Relaxed crystal structures

Y2Hf2O7 (Imm2), no spin, relaxed in r2SCAN:
{"group": "Imm2", "cell": {"a": 7.283, "b": 7.501, "c": 10.385}, "sites": [["Y", "4c", 0.2482, 0, 0], ["Y", "4d", 0, 0.2595, 0.2342], ["Hf", "4c", 0.2569, 0, 0.4977], ["Hf", "4d", 0, 0.2403, 0.7271], ["O", "2a", 0, 0, 0.1311], ["O", "2a", 0, 0, 0.5687], ["O", "2a", 0, 0, 0.8378], ["O", "2b", 0, 0.5, 0.0907], ["O", "2b", 0, 0.5, 0.3694], ["O", "2b", 0, 0.5, 0.6536], ["O", "8e", 0.2223, 0.3057, 0.8607], ["O", "8e", 0.2377, 0.235, 0.6147]]}
